Relaxed structures: CaI2 on WS2

In the stack, the two sheets are strained by up to about 3% to share a cell.

The stack (Ca7I14S26W13), relaxed in r2SCAN+rVV10:
60
Lattice="11.6511 0 0 5.8255 10.0901 0 0 0 24.2945" pbc="T T F"
S 6.72 0.258 7.021
S 3.587 1.035 7.022
S 12.101 1.814 7.015
S 8.962 2.591 7.019
S 5.826 3.363 7.024
S 2.688 4.139 7.024
S 11.202 4.917 7.022
S 8.068 5.692 7.021
S 4.928 6.465 7.016
S 13.441 7.242 7.019
S 10.308 8.02 7.022
S 7.172 8.796 7.013
S 15.682 9.574 7.01
W 0 0 8.552
W 8.514 0.776 8.559
W 5.378 1.551 8.569
W 2.24 2.328 8.566
W 10.755 3.105 8.562
W 7.619 3.882 8.568
W 4.48 4.658 8.567
W 12.994 5.433 8.568
W 9.859 6.211 8.568
W 6.722 6.986 8.558
W 15.236 7.761 8.555
W 12.1 8.537 8.566
W 8.962 9.314 8.563
S 6.727 0.255 10.111
S 3.58 1.032 10.112
S 12.096 1.805 10.1
S 8.966 2.582 10.108
S 5.827 3.365 10.114
S 2.686 4.139 10.114
S 11.202 4.913 10.113
S 8.065 5.698 10.112
S 4.931 6.476 10.101
S 13.451 7.245 10.107
S 10.305 8.023 10.112
S 7.164 8.799 10.096
S 15.687 9.572 10.09
I 5.303 1.133 13.708
I 12.799 2.577 13.716
I 8.631 4.016 13.71
I 4.468 5.448 13.714
I 11.958 6.896 13.708
I 7.807 8.333 13.721
I 15.284 9.783 13.728
Ca 0.312 0.171 15.521
Ca 7.797 1.614 15.521
Ca 3.64 3.053 15.521
Ca 11.129 4.496 15.52
Ca 6.968 5.934 15.521
Ca 14.456 7.375 15.521
Ca 10.298 8.819 15.52
I 2.807 0.65 17.326
I 10.297 2.093 17.325
I 6.136 3.533 17.327
I 13.625 4.975 17.326
I 9.464 6.416 17.326
I 5.303 7.857 17.325
I 12.793 9.299 17.326
